Relaxed surfaces of AsP3In4 (I-42m)

Miller indices refer to the conventional cell with roughly a = 5.9 Å, c = 23.7 Å. A slab's termination, or an adsorbate's site, needn't be the most stable one. Unless it was free, the lattice is the bulk crystal's, which may come from another functional.

A (110) slab (6 As, 24 In and 18 P atoms), relaxed in r2SCAN+rVV10 with the first 16 atoms held:
48
Lattice="8.3919 0 0 -4.1959 11.865 0 0 0 24.8883" pbc="T T F"
P 0 2.946 11.366
As 4.196 2.989 11.366
In 2.039 4.473 11.366
In 6.352 4.473 11.366
As 0 8.876 11.366
P 4.196 8.919 11.366
In -2.12 10.405 11.366
In 2.12 10.405 11.366
In 0 1.46 13.442
In 4.196 7.392 13.405
P 2.098 0 13.464
P 6.294 0 13.464
In 4.196 1.46 13.486
P -2.098 5.933 13.464
P 2.098 5.933 13.464
In 0 7.392 13.522
As 0 2.799 6.865
As 4.196 8.695 6.877
P 4.196 2.811 6.967
P 0 8.781 6.956
In 2.132 4.073 7.628
In 6.26 4.073 7.628
In -2.085 10.006 7.628
In 2.085 10.006 7.628
In 0 7.428 9.131
In 0 1.526 9.197
In 4.196 1.494 9.17
In 4.196 7.456 9.232
P 2.089 0.039 9.287
P 6.303 0.039 9.287
P -2.099 5.972 9.287
P 2.099 5.972 9.287
As 4.196 8.925 15.549
As 0 3.001 15.568
P 4.196 2.989 15.554
In 2.144 4.509 15.623
In 6.248 4.509 15.623
P 0 8.928 15.572
In -2.06 10.441 15.623
In 2.06 10.441 15.623
In 4.196 1.108 17.233
In 0 7.014 17.222
In 0 1.028 17.255
In 4.196 6.99 17.271
P 2.089 5.76 17.864
P 6.303 5.76 17.864
P -2.071 11.694 17.864
P 2.071 11.694 17.864

A (104) slab (10 As, 40 In and 30 P atoms), relaxed in r2SCAN+rVV10:
80
Lattice="5.9339 0 0 0 33.5634 0 0 0 22.8229" pbc="T T F"
As 5.843 2.111 6.885
As 5.84 27.25 6.902
P 5.861 6.282 6.994
P 5.855 10.546 7.007
P 5.86 14.659 7.026
P 5.853 18.903 7.025
P 5.898 23.046 7.021
P 5.896 31.452 6.993
In 1.225 4.227 7.629
In 1.105 8.414 7.605
In 1.12 16.783 7.636
In 1.188 33.545 7.645
In 1.214 12.598 7.665
In 1.193 20.959 7.691
In 1.201 25.135 7.672
In 1.201 29.37 7.659
In 4.579 2.087 9.225
In 4.608 6.241 9.234
In 4.553 23.08 9.207
In 4.555 31.455 9.18
P 3.097 4.178 9.317
As 3.097 8.388 9.269
In 4.606 10.536 9.251
P 3.091 12.591 9.347
In 4.604 14.648 9.266
As 3.098 16.796 9.317
In 4.624 18.932 9.278
P 3.099 20.981 9.342
P 3.102 25.184 9.329
In 4.596 27.266 9.252
P 3.104 29.35 9.316
P 3.102 33.559 9.288
In 1.632 0.034 11.381
P 0.092 2.094 11.372
In 1.563 4.202 11.374
P 0.083 6.298 11.396
In 1.573 8.392 11.407
P 0.086 10.487 11.411
In 1.573 12.583 11.416
P 0.083 14.676 11.427
In 1.563 16.772 11.449
In 1.632 20.94 11.442
As 0.073 23.066 11.425
In 1.621 25.196 11.419
P 0.098 27.269 11.411
In 1.621 29.342 11.404
As 0.073 31.472 11.398
P 0.092 18.88 11.451
In 4.624 2.042 13.545
As 3.098 4.178 13.506
P 3.091 8.383 13.476
P 3.097 16.796 13.506
P 3.102 20.978 13.535
P 3.104 25.188 13.507
P 3.102 29.354 13.494
P 3.099 33.556 13.481
In 4.604 6.326 13.557
In 4.606 10.439 13.572
As 3.097 12.586 13.554
In 4.608 14.733 13.589
In 4.579 18.887 13.598
In 4.555 23.083 13.643
In 4.596 27.272 13.571
In 4.553 31.457 13.616
In 1.193 0.015 15.132
In 1.12 4.191 15.187
In 1.214 8.376 15.158
In 1.105 12.56 15.218
In 1.225 16.747 15.194
In 1.188 20.992 15.178
In 1.201 25.168 15.164
In 1.201 29.402 15.151
P 5.853 2.071 15.798
P 5.86 6.315 15.797
P 5.855 10.428 15.816
P 5.861 14.692 15.829
P 5.896 23.086 15.83
P 5.898 31.491 15.802
As 5.843 18.863 15.938
As 5.84 27.287 15.921

A (103) slab (6 As, 24 In and 18 P atoms), relaxed in r2SCAN+rVV10 with the first 18 atoms held:
48
Lattice="5.9339 0 0 -2.967 14.8326 0 0 0 28.2986" pbc="T T F"
As 0 2.391 11.635
In 1.499 0.269 11.917
P 2.967 13.052 12.215
In -1.468 11.003 12.513
As 2.967 8.881 12.794
In 4.492 6.778 13.124
P 2.967 4.746 13.401
In 4.409 2.663 13.745
P 2.967 0.576 13.982
In 1.468 13.339 14.265
P 0 11.272 14.588
In 1.468 9.204 14.911
P 0 7.135 15.194
In 1.442 5.048 15.431
P 0 2.965 15.775
In 1.525 0.932 16.053
As 2.967 13.663 16.382
In -1.468 11.54 16.663
P -0.218 1.885 7.335
As 2.801 12.446 7.775
In 0.6 4.236 7.96
In -1.932 14.73 8.225
P 2.982 8.205 8.402
In -1.82 10.424 8.786
In 4.538 6.215 8.925
P 2.887 4.222 9.221
In 4.32 2.105 9.463
P 0.006 14.808 9.871
In 1.507 12.725 10.068
In 1.583 8.502 10.545
P 0.076 10.636 10.467
P 0.023 6.539 11.076
In 1.521 4.509 11.332
P 2.963 9.497 16.898
In 4.434 7.492 17.196
As 2.846 5.405 17.693
In 4.456 3.241 17.919
P 3.005 1.135 18.171
In 1.53 13.899 18.574
P 0.242 11.721 18.662
In 1.705 9.594 19.086
In 0.811 5.545 19.438
P -0.333 8.018 19.453
In 1.096 1.27 19.818
P -0.284 3.406 20.212
In -1.684 11.803 20.253
P 2.952 13.979 20.728
As 3.864 9.156 20.803

A (105) slab (12 As, 48 In and 36 P atoms), relaxed in r2SCAN+rVV10:
96
Lattice="5.9339 0 0 0 37.9922 0 0 0 25.4591" pbc="T T F"
P 3.172 3.769 7.35
P 5.627 23.159 7.459
P 3.037 8.17 7.752
P 4.095 36.991 7.796
In 4.422 1.613 8.019
P 5.726 27.34 7.958
In 4.248 5.959 8.136
In 0.488 20.786 8.102
As 2.855 12.454 8.196
As 5.648 31.524 8.27
In 0.981 25.108 8.351
In 4.166 10.26 8.694
P 2.955 16.745 8.687
In 1.053 29.307 8.853
In 4.118 14.569 9.136
In 0.951 33.605 9.141
P 5.739 36.049 9.094
In 4.51 18.769 9.165
As 2.815 20.815 9.422
In 1.978 37.488 9.389
In 1.828 3.903 9.531
As 0.501 1.695 9.618
In 4.315 22.978 9.646
P 0.254 5.911 9.759
In 1.595 8.081 9.871
P 2.886 25.064 10.012
In 4.385 27.128 10.136
P 0.138 10.138 10.363
In 1.569 12.281 10.51
P 2.966 29.263 10.495
In 4.421 31.364 10.642
P 0.094 14.364 10.795
P 2.928 33.521 10.843
In 1.563 16.559 10.858
P 5.915 18.523 11.314
In 4.537 35.507 11.335
In 1.426 20.62 11.642
P 3.179 37.582 11.617
In 4.79 1.579 11.719
P 3.263 3.647 11.654
In 4.67 5.745 11.834
P 5.849 22.712 11.751
As 3.111 7.858 12.047
In 1.436 24.763 12.116
As 5.857 26.911 12.337
In 4.565 10.006 12.447
In 1.523 28.972 12.604
P 2.966 11.993 12.693
P 5.933 31.093 12.766
In 4.49 14.114 12.855
In 1.598 33.08 13.012
As 2.89 16.175 13.122
In 4.403 18.323 13.343
As 0.144 35.228 13.412
In 1.703 37.341 13.625
In 1.823 3.515 13.74
P 2.882 20.375 13.708
P 0.296 1.447 13.805
P 0.212 5.504 13.842
In 4.393 22.466 13.817
In 1.571 7.579 14.124
P 2.948 24.563 14.145
P 5.895 9.565 14.616
In 4.53 26.527 14.601
P 3.061 28.722 14.664
In 1.454 11.722 14.817
In 4.535 30.805 14.949
P 5.932 13.823 14.964
P 3.105 32.948 15.096
In 1.418 15.958 15.323
P 5.853 18.022 15.447
In 4.561 35.005 15.588
P 3.221 37.175 15.7
As 3.468 3.399 15.841
In 1.348 20.109 15.813
In 4.795 1.191 15.928
As 5.782 22.271 16.037
In 4.945 5.598 16.07
In 3.918 9.481 16.319
In 1.543 24.318 16.294
In 1.151 28.517 16.324
P 2.772 7.037 16.365
In 4.02 13.779 16.606
P 5.922 26.341 16.772
In 1.199 32.826 16.765
In 3.948 17.978 17.108
As 2.681 11.563 17.189
As 5.822 30.632 17.263
In 1.281 37.127 17.323
In 1.455 3.48 17.44
In 3.455 22.3 17.357
P 2.759 15.746 17.501
P 1.128 6.095 17.663
P 0.07 34.916 17.707
P 2.66 19.927 18.001
P 0.205 1.325 18.109
